Relaxed crystal structures

Rh2In9 (P21/c), relaxed in r2SCAN:
{"group": "P2_1/c", "cell": {"a": 7.033, "b": 7.052, "c": 9.741, "beta": 93.24}, "sites": [["Rh", "4e", 0.2607, 0.1246, 0.8333], ["In", "2a", 0, 0, 0], ["In", "4e", 0.0907, 0.7079, 0.2283], ["In", "4e", 0.211, 0.117, 0.5471], ["In", "4e", 0.3939, 0.6937, 0.4954], ["In", "4e", 0.4062, 0.0233, 0.271]]}

RhIn7 (P21/c), no spin, relaxed in r2SCAN:
{"group": "P2_1/c", "cell": {"a": 6.978, "b": 6.921, "c": 15.79, "beta": 88.88}, "sites": [["Rh", "4e", 0.2471, 0.6079, 0.3067], ["In", "4e", 0.0938, 0.9542, 0.2554], ["In", "4e", 0.4169, 0.2779, 0.2448], ["In", "4e", 1.0636, 0.1919, 0.0885], ["In", "4e", 0.261, 0.6074, 0.1257], ["In", "4e", 0.8548, 0.7875, 0.0947], ["In", "4e", 0.4483, 1.0038, 0.0895], ["In", "4e", 0.6655, 0.4039, 0.0711]]}

Rh4AgIn24Sn4 (P4/m), relaxed in r2SCAN:
{"group": "P4/m", "cell": {"a": 6.94, "c": 16.444}, "sites": [["Ag", "1a", 0, 0, 0], ["Rh", "2g", 0, 0, 0.1973], ["Rh", "2h", 0.5, 0.5, 0.305], ["Sn", "2g", 0, 0, 0.3712], ["Sn", "2h", 0.5, 0.5, 0.1357], ["In", "8l", 0.1569, 0.6613, 0.2544], ["In", "8l", 0.1103, 0.3203, 0.096], ["In", "8l", 0.6032, 0.1943, 0.4111]]}

Rh5Cd2In37 (P422), relaxed in r2SCAN:
{"group": "P422", "cell": {"a": 6.897, "c": 22.841}, "sites": [["In", "1a", 0, 0, 0], ["Rh", "1b", 0, 0, 0.5], ["Rh", "2g", 0, 0, 0.1692], ["Rh", "2h", 0.5, 0.5, 0.2531], ["In", "2h", 0.5, 0.5, 0.122], ["In", "2g", 0, 0, 0.2903], ["Cd", "2h", 0.5, 0.5, 0.436], ["In", "8p", 0.1049, 0.3138, 0.0911], ["In", "8p", 0.1636, 0.6562, 0.2058], ["In", "8p", 0.614, 0.1913, 0.3242], ["In", "8p", 0.3098, 0.1087, 0.4345]]}

Rh5CdZnIn37 (P4), relaxed in r2SCAN:
{"group": "P4", "cell": {"a": 6.96, "c": 21.821}, "sites": [["Zn", "1a", 0, 0, 0], ["Rh", "1a", 0, 0, 0.1341], ["Rh", "1a", 0, 0, 0.8652], ["Rh", "1b", 0.5, 0.5, 0.2243], ["Rh", "1b", 0.5, 0.5, 0.7759], ["Rh", "1b", 0.5, 0.5, 0.5004], ["Cd", "1a", 0, 0, 0.4254], ["In", "1a", 0, 0, 0.5862], ["In", "1b", 0.5, 0.5, 0.0961], ["In", "1b", 0.5, 0.5, 0.9041], ["In", "1a", 0, 0, 0.2712], ["In", "1a", 0, 0, 0.7289], ["In", "4d", 0.1207, 0.323, 0.0649], ["In", "4d", 0.3229, 0.1205, 0.9349], ["In", "4d", 0.1562, 0.6654, 0.184], ["In", "4d", 0.6648, 0.156, 0.8162], ["In", "4d", 0.6037, 0.192, 0.3011], ["In", "4d", 0.1923, 0.6015, 0.6993], ["In", "4d", 0.6167, 0.1863, 0.4371], ["In", "4d", 0.1862, 0.6155, 0.5632]]}

Rh5Zn2Ga37 (P422), relaxed in r2SCAN:
{"group": "P422", "cell": {"a": 6.312, "c": 19.182}, "sites": [["Ga", "1a", 0, 0, 0], ["Rh", "2g", 0, 0, 0.1376], ["Rh", "2h", 0.5, 0.5, 0.2332], ["Rh", "1d", 0.5, 0.5, 0.5], ["Zn", "2g", 0, 0, 0.4253], ["Ga", "2h", 0.5, 0.5, 0.0996], ["Ga", "2g", 0, 0, 0.2773], ["Ga", "8p", 0.1285, 0.3394, 0.0703], ["Ga", "8p", 0.1464, 0.6576, 0.1916], ["Ga", "8p", 0.6139, 0.1818, 0.3085], ["Ga", "8p", 0.633, 0.17, 0.4428]]}

Rh6Cu3Al46 (I4), relaxed in r2SCAN:
{"group": "I4", "cell": {"a": 6.3, "c": 44.894}, "sites": [["Rh", "2a", 0, 0, 0.9815], ["Rh", "2a", 0, 0, 0.1809], ["Rh", "2a", 0, 0, 0.2989], ["Rh", "2a", 0, 0, 0.5199], ["Rh", "2a", 0, 0, 0.6412], ["Rh", "2a", 0, 0, 0.8358], ["Cu", "2a", 0, 0, 0.581], ["Cu", "2a", 0, 0, 0.2395], ["Cu", "2a", 0, 0, 0.9098], ["Al", "2a", 0, 0, 0.0383], ["Al", "2a", 0, 0, 0.124], ["Al", "2a", 0, 0, 0.3564], ["Al", "2a", 0, 0, 0.4622], ["Al", "2a", 0, 0, 0.6981], ["Al", "2a", 0, 0, 0.7792], ["Al", "8c", 0.101, 0.3145, 0.9513], ["Al", "8c", 0.154, 0.6542, 0.0017], ["Al", "8c", 0.6174, 0.1795, 0.0507], ["Al", "8c", 0.6168, 0.1779, 0.1114], ["Al", "8c", 0.1538, 0.6558, 0.1611], ["Al", "8c", 0.1198, 0.3235, 0.2119], ["Al", "8c", 0.3222, 0.1196, 0.2666], ["Al", "8c", 0.6537, 0.1534, 0.3161], ["Al", "8c", 0.1875, 0.5982, 0.3665], ["Al", "8c", 0.7133, 0.1007, 0.4087]]}

Rh5Zn2In33Ga4 (P4), relaxed in r2SCAN:
{"group": "P4", "cell": {"a": 6.786, "c": 22.02}, "sites": [["Zn", "1a", 0, 0, 0], ["Rh", "1a", 0, 0, 0.1281], ["Rh", "1a", 0, 0, 0.8715], ["Rh", "1b", 0.5, 0.5, 0.2267], ["Rh", "1b", 0.5, 0.5, 0.7741], ["Rh", "1b", 0.5, 0.5, 0.4956], ["Zn", "1a", 0, 0, 0.4857], ["In", "1a", 0, 0, 0.6149], ["Ga", "1b", 0.5, 0.5, 0.1105], ["Ga", "1b", 0.5, 0.5, 0.89], ["Ga", "1a", 0, 0, 0.2543], ["Ga", "1a", 0, 0, 0.7464], ["In", "4d", 0.1467, 0.3299, 0.0627], ["In", "4d", 0.33, 0.1468, 0.9374], ["In", "4d", 0.1529, 0.6637, 0.1837], ["In", "4d", 0.6614, 0.1516, 0.8171], ["In", "4d", 0.6272, 0.1849, 0.302], ["In", "4d", 0.1882, 0.6235, 0.6989], ["In", "4d", 0.7237, 0.2392, 0.4305], ["In", "4d", 0.1845, 0.6107, 0.5622]]}

Rh5CdZnIn37 (P4), relaxed in r2SCAN:
{"group": "P4", "cell": {"a": 6.899, "c": 22.483}, "sites": [["Zn", "1a", 0, 0, 0], ["Rh", "1a", 0, 0, 0.1335], ["Rh", "1a", 0, 0, 0.8639], ["Rh", "1b", 0.5, 0.5, 0.224], ["Rh", "1b", 0.5, 0.5, 0.7754], ["Rh", "1b", 0.5, 0.5, 0.5002], ["Cd", "1a", 0, 0, 0.4439], ["In", "1a", 0, 0, 0.5929], ["In", "1b", 0.5, 0.5, 0.0987], ["In", "1b", 0.5, 0.5, 0.9002], ["In", "1a", 0, 0, 0.267], ["In", "1a", 0, 0, 0.7316], ["In", "4d", 0.1197, 0.3233, 0.0671], ["In", "4d", 0.1189, 0.3223, 0.9316], ["In", "4d", 0.1581, 0.665, 0.1833], ["In", "4d", 0.1567, 0.6636, 0.8159], ["In", "4d", 0.6072, 0.1929, 0.2998], ["In", "4d", 0.6039, 0.193, 0.7003], ["In", "4d", 0.6073, 0.1921, 0.4314], ["In", "4d", 0.6075, 0.1931, 0.5683]]}

Rh5CdZnIn37 (P1), relaxed in r2SCAN:
{"group": "P1", "cell": {"a": 6.97, "b": 6.931, "c": 21.892, "alpha": 80.64, "beta": 94.67, "gamma": 90.02}, "sites": [["Rh", "1a", 0.739, 0.875, 0.0835], ["Rh", "1a", 0.2631, 0.3256, 0.1783], ["Cd", "1a", 0.7071, 0.6997, 0.3417], ["In", "1a", 0.3855, 0.3805, 0.38], ["Rh", "1a", 0.847, 1.1079, 0.6103], ["Rh", "1a", 0.3712, 0.5673, 0.6978], ["Rh", "1a", 0.8498, 0.7373, 0.8478], ["Zn", "1a", 0.3777, 0.2365, 0.9013], ["In", "1a", 0.0487, 0.0266, 0.0201], ["In", "1a", -0.0155, 0.3872, 0.2627], ["In", "1a", -0.0672, -0.1458, 0.5254], ["In", "1a", 0.1225, 0.6285, 0.7807], ["In", "1a", 0.0771, 0.6755, 0.1332], ["In", "1a", 0.9058, 0.1968, 0.1361], ["In", "1a", 0.9727, 0.3845, 0.4033], ["In", "1a", 0.077, 0.9059, 0.3901], ["In", "1a", 0.1936, 0.9262, 0.6532], ["In", "1a", 1.0055, 0.4286, 0.659], ["In", "1a", 1.0141, 0.3934, 0.9121], ["In", "1a", 0.1733, 0.907, 0.8862], ["In", "1a", 0.1801, -0.0192, 0.257], ["In", "1a", 0.7656, 0.4506, 0.5267], ["In", "1a", 0.781, 0.8124, 0.2126], ["In", "1a", 0.2328, 0.4068, 0.0473], ["In", "1a", 0.305, 0.2175, 0.774], ["In", "1a", 0.8394, 0.6534, 0.9931], ["In", "1a", 0.8963, 1.0464, 0.744], ["In", "1a", 0.1555, 0.2416, 0.5338], ["In", "1a", 0.3829, 0.6123, 0.2484], ["In", "1a", 0.6298, 0.2348, 0.011], ["In", "1a", 0.5916, 0.1912, 0.2545], ["In", "1a", 0.3132, 0.6188, 0.5718], ["In", "1a", 0.5116, 0.8482, 0.7684], ["In", "1a", 0.5288, 0.061, 0.5267], ["In", "1a", 0.709, 0.4438, 0.7773], ["In", "1a", 0.4199, 0.8121, 1.0085], ["In", "1a", 0.4078, 0.0056, 0.1324], ["In", "1a", 0.597, 0.5071, 0.1295], ["In", "1a", 0.6728, 1.0672, 0.3948], ["In", "1a", 0.4511, 0.7138, 0.4502], ["In", "1a", 0.526, 0.2478, 0.6539], ["In", "1a", 0.694, 0.7456, 0.647], ["In", "1a", 0.7303, 1.074, 0.8806], ["In", "1a", 0.511, 0.6044, 0.8975]]}
